Relaxed structures from a DFT study of these cases:
- the etch step (*Si)2(*SiBr)SiBr + Br2(g) → (*Si)(*SiBr)SiBr2 + *SiBr (Br2 breaking the Si-Si back bond) on Si(100)-(2×1), with one Br on each dimer atom
- the etch step Br2(g) → Br (near the surface, with no covalent bond to it) + Br (on its neighbour Si), with none of the surface's bonds parted, where Br isn't free, but shares its unpaired electron with Br, 2.9 Å away (the first reaction of Br2 near the Si-Si back bond of (*Si)2(*SiBr)SiBr) on Si(100)-(2×1), with one Br on each dimer atom

They can include metastable forms and reference structures, such as a clean host or a free molecule. Learned potentials proposed many of the starting structures, and made any amorphous part.

A slab (Br8H16Si56), relaxed in r2SCAN+rVV10 with the first 32 atoms held:
80
Lattice="10.8715 0 0 0 10.8715 0 0 0 27.5" pbc="T T F"
H 0.806 0.806 6.004
H 6.24 0.804 6
H 1.912 1.912 6.004
H 7.349 1.914 6
H 3.524 3.524 6.004
H 8.958 3.522 6
H 4.63 4.63 6.004
H 10.067 4.632 6
H 0.804 6.24 6
H 6.242 6.242 6.004
H 1.914 7.349 6
H 7.348 7.348 6.004
H 3.522 8.958 6
H 8.959 8.959 6.004
H 4.632 10.067 6
H 10.066 10.066 6.004
Si 0 0 6.927
Si 5.436 0 6.927
Si 2.718 2.718 6.927
Si 8.154 2.718 6.927
Si 0 5.436 6.927
Si 5.436 5.436 6.927
Si 2.718 8.154 6.927
Si 8.154 8.154 6.927
Si 4.077 1.359 8.286
Si 9.513 1.359 8.286
Si 1.359 4.077 8.286
Si 6.795 4.077 8.286
Si 4.077 6.795 8.286
Si 9.513 6.795 8.286
Si 1.359 9.513 8.286
Si 6.795 9.513 8.286
Si 8.133 0.021 9.642
Si 5.458 2.696 9.641
Si 10.85 2.74 9.642
Si 8.175 5.414 9.642
Si 2.696 5.457 9.641
Si 0.022 8.131 9.642
Si 5.414 8.176 9.642
Si 2.739 10.85 9.642
Si 1.358 1.358 10.921
Si 4.077 4.077 10.921
Si 6.795 6.795 10.92
Si 9.512 9.512 10.921
Si 6.795 1.359 11.077
Si 9.512 4.076 11.076
Si 1.359 6.795 11.077
Si 4.077 9.513 11.077
Si 0 -0.001 12.243
Si 2.717 2.718 12.241
Si 5.437 5.436 12.242
Si 8.153 8.153 12.243
Si 5.436 -0.001 12.473
Si 8.153 2.717 12.474
Si 0 5.436 12.474
Si 2.718 8.153 12.474
Si 9.579 1.293 13.724
Si 4.012 1.424 13.721
Si 1.424 4.012 13.723
Si 6.729 4.142 13.723
Si 4.143 6.73 13.723
Si 9.447 6.859 13.724
Si 6.861 9.447 13.725
Si 1.293 9.577 13.725
Si 2.214 0.505 14.932
Si 0.505 2.213 14.932
Si 4.931 3.222 14.933
Si 3.222 4.931 14.932
Si 7.648 5.94 14.933
Si 5.94 7.649 14.935
Si 10.365 8.66 14.933
Si 8.656 10.369 14.935
Br 8.139 0.013 17.034
Br 5.444 2.706 17.03
Br 10.859 2.725 17.031
Br 2.704 5.448 17.029
Br 8.166 5.423 17.03
Br 0.007 8.145 17.031
Br 5.426 8.162 17.034
Br 2.733 10.86 17.029

A slab (Br10H16Si56), relaxed in r2SCAN+rVV10 with the first 32 atoms held:
82
Lattice="10.8715 0 0 0 10.8715 0 0 0 27.5" pbc="T T F"
H 0.806 0.806 6.004
H 6.24 0.804 6
H 1.912 1.912 6.004
H 7.349 1.914 6
H 3.524 3.524 6.004
H 8.958 3.522 6
H 4.63 4.63 6.004
H 10.067 4.632 6
H 0.804 6.24 6
H 6.242 6.242 6.004
H 1.914 7.349 6
H 7.348 7.348 6.004
H 3.522 8.958 6
H 8.959 8.959 6.004
H 4.632 10.067 6
H 10.066 10.066 6.004
Si 0 0 6.927
Si 5.436 0 6.927
Si 2.718 2.718 6.927
Si 8.154 2.718 6.927
Si 0 5.436 6.927
Si 5.436 5.436 6.927
Si 2.718 8.154 6.927
Si 8.154 8.154 6.927
Si 4.077 1.359 8.286
Si 9.513 1.359 8.286
Si 1.359 4.077 8.286
Si 6.795 4.077 8.286
Si 4.077 6.795 8.286
Si 9.513 6.795 8.286
Si 1.359 9.513 8.286
Si 6.795 9.513 8.286
Si 8.132 0.022 9.642
Si 5.458 2.696 9.642
Si 10.85 2.739 9.643
Si 8.176 5.414 9.642
Si 2.696 5.458 9.642
Si 0.021 8.132 9.643
Si 5.414 8.175 9.643
Si 2.74 10.849 9.642
Si 1.358 1.356 10.922
Si 4.077 4.078 10.919
Si 6.795 6.794 10.922
Si 9.511 9.512 10.922
Si 6.795 1.358 11.077
Si 9.513 4.078 11.077
Si 1.359 6.796 11.077
Si 4.077 9.512 11.078
Si 2.717 2.719 12.238
Si 5.436 5.436 12.242
Si 8.153 8.154 12.246
Si 10.869 10.869 12.245
Si 8.154 2.718 12.473
Si 0 5.437 12.474
Si 2.719 8.152 12.476
Si 5.437 10.87 12.474
Si 9.578 1.296 13.725
Si 4.014 1.428 13.717
Si 1.425 4.012 13.72
Si 6.73 4.143 13.722
Si 4.145 6.728 13.725
Si 9.448 6.861 13.727
Si 6.859 9.446 13.729
Si 1.297 9.58 13.726
Si 2.216 0.512 14.924
Si 0.506 2.216 14.931
Si 4.932 3.222 14.931
Si 3.223 4.928 14.929
Si 7.649 5.939 14.935
Si 5.94 7.648 14.942
Si 10.366 8.665 14.933
Si 8.655 10.372 14.936
Br 8.138 0.014 17.033
Br -0.001 2.724 17.032
Br 5.436 2.701 17.029
Br 8.161 5.403 17.028
Br 2.705 5.452 17.021
Br 5.425 8.149 17.042
Br 10.83 8.114 17.048
Br 2.728 10.851 17.016
Br 2.319 8.225 19.454
Br 3.996 7.649 20.915

A slab (Br10H16Si56), relaxed in r2SCAN+rVV10 with the first 32 atoms held:
82
Lattice="10.8715 0 0 0 10.8715 0 0 0 27.5" pbc="T T F"
H 0.806 0.806 6.004
H 6.24 0.804 6
H 1.912 1.912 6.004
H 7.349 1.914 6
H 3.524 3.524 6.004
H 8.958 3.522 6
H 4.63 4.63 6.004
H 10.067 4.632 6
H 0.804 6.24 6
H 6.242 6.242 6.004
H 1.914 7.349 6
H 7.348 7.348 6.004
H 3.522 8.958 6
H 8.959 8.959 6.004
H 4.632 10.067 6
H 10.066 10.066 6.004
Si 0 0 6.927
Si 5.436 0 6.927
Si 2.718 2.718 6.927
Si 8.154 2.718 6.927
Si 0 5.436 6.927
Si 5.436 5.436 6.927
Si 2.718 8.154 6.927
Si 8.154 8.154 6.927
Si 4.077 1.359 8.286
Si 9.513 1.359 8.286
Si 1.359 4.077 8.286
Si 6.795 4.077 8.286
Si 4.077 6.795 8.286
Si 9.513 6.795 8.286
Si 1.359 9.513 8.286
Si 6.795 9.513 8.286
Si 8.132 0.022 9.643
Si 5.458 2.696 9.643
Si 10.85 2.74 9.642
Si 8.176 5.414 9.642
Si 2.697 5.457 9.643
Si 0.021 8.132 9.643
Si 5.414 8.175 9.642
Si 2.74 10.849 9.642
Si 1.359 1.359 10.919
Si 4.078 4.076 10.923
Si 6.795 6.795 10.92
Si 9.512 9.513 10.923
Si 6.794 1.358 11.078
Si 9.513 4.077 11.076
Si 1.36 6.795 11.077
Si 4.077 9.513 11.076
Si 0 0.002 12.242
Si 2.718 2.716 12.242
Si 5.439 5.436 12.244
Si 8.151 8.153 12.243
Si 8.154 2.719 12.474
Si 0 5.436 12.473
Si 2.719 8.154 12.474
Si 5.435 10.87 12.475
Si 9.579 1.296 13.724
Si 4.011 1.423 13.725
Si 1.424 4.01 13.721
Si 6.732 4.143 13.727
Si 4.144 6.729 13.723
Si 9.446 6.86 13.723
Si 6.858 9.446 13.726
Si 1.293 9.579 13.721
Si 2.212 0.503 14.935
Si 0.506 2.215 14.936
Si 4.932 3.222 14.931
Si 3.223 4.929 14.927
Si 7.653 5.94 14.94
Si 5.94 7.646 14.938
Si 10.364 8.661 14.927
Si 8.657 10.369 14.93
Br 8.142 0.013 17.029
Br 5.445 2.709 17.031
Br 10.868 2.736 17.035
Br 2.706 5.446 17.021
Br 8.177 5.434 17.041
Br 0.009 8.146 17.022
Br 5.418 8.156 17.037
Br 2.722 10.849 17.034
Br 0.529 5.992 20.093
Br 2.15 7.608 20.085

A slab (Br10H16Si56), relaxed in r2SCAN+rVV10 with the first 32 atoms held:
82
Lattice="10.8715 0 0 0 10.8715 0 0 0 27.5" pbc="T T F"
H 0.806 0.806 6.004
H 6.24 0.804 6
H 1.912 1.912 6.004
H 7.349 1.914 6
H 3.524 3.524 6.004
H 8.958 3.522 6
H 4.63 4.63 6.004
H 10.067 4.632 6
H 0.804 6.24 6
H 6.242 6.242 6.004
H 1.914 7.349 6
H 7.348 7.348 6.004
H 3.522 8.958 6
H 8.959 8.959 6.004
H 4.632 10.067 6
H 10.066 10.066 6.004
Si 0 0 6.927
Si 5.436 0 6.927
Si 2.718 2.718 6.927
Si 8.154 2.718 6.927
Si 0 5.436 6.927
Si 5.436 5.436 6.927
Si 2.718 8.154 6.927
Si 8.154 8.154 6.927
Si 4.077 1.359 8.286
Si 9.513 1.359 8.286
Si 1.359 4.077 8.286
Si 6.795 4.077 8.286
Si 4.077 6.795 8.286
Si 9.513 6.795 8.286
Si 1.359 9.513 8.286
Si 6.795 9.513 8.286
Si 8.13 0.03 9.639
Si 0.009 2.719 9.619
Si 5.447 2.702 9.648
Si 8.127 5.433 9.609
Si 0.051 8.116 9.633
Si 5.403 8.181 9.647
Si 2.709 5.453 9.653
Si 2.738 10.854 9.694
Si 9.457 4.034 10.928
Si 6.773 6.805 10.935
Si 9.558 9.527 10.87
Si 1.392 1.424 11.002
Si 4.101 4.098 10.961
Si 6.768 1.356 11.075
Si 1.374 6.776 11.095
Si 4.065 9.461 11.135
Si 8.171 8.204 12.165
Si 0.046 10.842 12.234
Si 5.48 5.41 12.314
Si 10.722 5.412 12.291
Si 8.214 2.685 12.405
Si 2.744 2.838 12.385
Si 5.396 0.023 12.491
Si 2.764 8.037 12.597
Si 9.46 6.909 13.617
Si 6.89 9.469 13.641
Si 9.546 1.202 13.684
Si 1.093 4.01 13.678
Si 6.932 4.168 13.69
Si 1.374 9.593 13.733
Si 4.038 1.482 13.821
Si 4.212 6.567 13.929
Si 0.383 2.148 14.933
Si 7.749 6.031 14.946
Si 5.99 7.73 14.88
Si 10.433 8.655 14.858
Si 8.678 10.274 14.938
Si 2.196 0.553 15.008
Si 5.377 3.045 14.978
Br 1.234 5.762 15.151
Si 4.151 4.862 15.784
Br 5.146 8.946 16.565
Br 6.292 2.086 16.75
Br 10.374 2.55 16.93
Br 2.729 3.561 16.978
Br 8.565 5.571 16.957
Br 0.193 8.204 16.96
Br 8.366 10.397 17.141
Br 2.485 0.107 17.17
Br 5.169 5.72 17.567

A slab (Br10H16Si56), relaxed in r2SCAN+rVV10 with the first 32 atoms held:
82
Lattice="10.8715 0 0 0 10.8715 0 0 0 30" pbc="T T F"
H 0.806 0.806 6.004
H 6.24 0.804 6
H 1.912 1.912 6.004
H 7.349 1.914 6
H 3.524 3.524 6.004
H 8.958 3.522 6
H 4.63 4.63 6.004
H 10.067 4.632 6
H 0.804 6.24 6
H 6.242 6.242 6.004
H 1.914 7.349 6
H 7.348 7.348 6.004
H 3.522 8.958 6
H 8.959 8.959 6.004
H 4.632 10.067 6
H 10.066 10.066 6.004
Si 0 0 6.927
Si 5.436 0 6.927
Si 2.718 2.718 6.927
Si 8.154 2.718 6.927
Si 0 5.436 6.927
Si 5.436 5.436 6.927
Si 2.718 8.154 6.927
Si 8.154 8.154 6.927
Si 4.077 1.359 8.286
Si 9.513 1.359 8.286
Si 1.359 4.077 8.286
Si 6.795 4.077 8.286
Si 4.077 6.795 8.286
Si 9.513 6.795 8.286
Si 1.359 9.513 8.286
Si 6.795 9.513 8.286
Si 8.132 0.022 9.643
Si 5.458 2.696 9.642
Si 10.85 2.74 9.642
Si 8.175 5.414 9.642
Si 2.696 5.458 9.642
Si 0.022 8.132 9.642
Si 5.414 8.176 9.642
Si 2.739 10.85 9.643
Si 1.358 1.359 10.922
Si 4.077 4.077 10.921
Si 6.795 6.795 10.921
Si 9.512 9.513 10.921
Si 6.795 1.359 11.077
Si 9.512 4.076 11.077
Si 1.359 6.795 11.077
Si 4.077 9.513 11.077
Si -0.001 0 12.243
Si 2.718 2.718 12.242
Si 5.437 5.435 12.243
Si 8.154 8.153 12.243
Si 5.436 0 12.474
Si 8.154 2.718 12.475
Si 0 5.435 12.474
Si 2.718 8.153 12.474
Si 9.579 1.293 13.726
Si 4.012 1.425 13.723
Si 1.424 4.011 13.724
Si 6.729 4.143 13.724
Si 4.143 6.729 13.724
Si 9.447 6.859 13.723
Si 6.861 9.447 13.725
Si 1.294 9.578 13.723
Si 2.214 0.505 14.932
Si 0.505 2.213 14.934
Si 4.932 3.222 14.934
Si 3.223 4.931 14.932
Si 7.65 5.94 14.934
Si 5.941 7.649 14.933
Si 10.368 8.658 14.931
Si 8.659 10.366 14.935
Br 8.143 0.006 17.033
Br 5.447 2.704 17.03
Br 10.864 2.727 17.033
Br 2.711 5.447 17.034
Br 8.167 5.426 17.031
Br 0.016 8.144 17.031
Br 5.421 8.16 17.033
Br 2.728 10.855 17.03
Br 2.699 8.134 19.556
Br 2.749 8.185 21.849

A slab (Br10H16Si56), relaxed in r2SCAN+rVV10 with the first 32 atoms held:
82
Lattice="10.8715 0 0 0 10.8715 0 0 0 27.5" pbc="T T F"
H 0.806 0.806 6.004
H 6.24 0.804 6
H 1.912 1.912 6.004
H 7.349 1.914 6
H 3.524 3.524 6.004
H 8.958 3.522 6
H 4.63 4.63 6.004
H 10.067 4.632 6
H 0.804 6.24 6
H 6.242 6.242 6.004
H 1.914 7.349 6
H 7.348 7.348 6.004
H 3.522 8.958 6
H 8.959 8.959 6.004
H 4.632 10.067 6
H 10.066 10.066 6.004
Si 0 0 6.927
Si 5.436 0 6.927
Si 2.718 2.718 6.927
Si 8.154 2.718 6.927
Si 0 5.436 6.927
Si 5.436 5.436 6.927
Si 2.718 8.154 6.927
Si 8.154 8.154 6.927
Si 4.077 1.359 8.286
Si 9.513 1.359 8.286
Si 1.359 4.077 8.286
Si 6.795 4.077 8.286
Si 4.077 6.795 8.286
Si 9.513 6.795 8.286
Si 1.359 9.513 8.286
Si 6.795 9.513 8.286
Si 8.13 0.03 9.639
Si 0.009 2.719 9.619
Si 5.447 2.702 9.648
Si 8.127 5.433 9.609
Si 0.051 8.116 9.633
Si 5.403 8.181 9.647
Si 2.709 5.453 9.653
Si 2.738 10.854 9.694
Si 9.457 4.034 10.928
Si 6.773 6.805 10.935
Si 9.558 9.527 10.87
Si 1.392 1.424 11.002
Si 4.1 4.098 10.961
Si 6.768 1.355 11.075
Si 1.374 6.776 11.095
Si 4.064 9.461 11.135
Si 8.171 8.204 12.165
Si 0.046 10.842 12.234
Si 5.48 5.41 12.314
Si 10.723 5.411 12.291
Si 8.214 2.685 12.405
Si 2.744 2.838 12.385
Si 5.396 0.023 12.491
Si 2.764 8.037 12.597
Si 9.46 6.909 13.617
Si 6.889 9.469 13.641
Si 9.546 1.202 13.684
Si 1.093 4.01 13.678
Si 6.932 4.168 13.69
Si 1.374 9.593 13.733
Si 4.038 1.482 13.821
Si 4.212 6.567 13.929
Si 0.383 2.148 14.933
Si 7.749 6.031 14.946
Si 5.989 7.73 14.88
Si 10.433 8.655 14.859
Si 8.678 10.274 14.938
Si 2.196 0.553 15.008
Si 5.377 3.046 14.978
Br 1.234 5.761 15.151
Si 4.152 4.862 15.785
Br 5.146 8.945 16.566
Br 6.292 2.086 16.75
Br 10.375 2.549 16.93
Br 2.728 3.561 16.976
Br 8.566 5.57 16.956
Br 0.192 8.204 16.961
Br 8.366 10.397 17.141
Br 2.485 0.106 17.17
Br 5.169 5.72 17.568
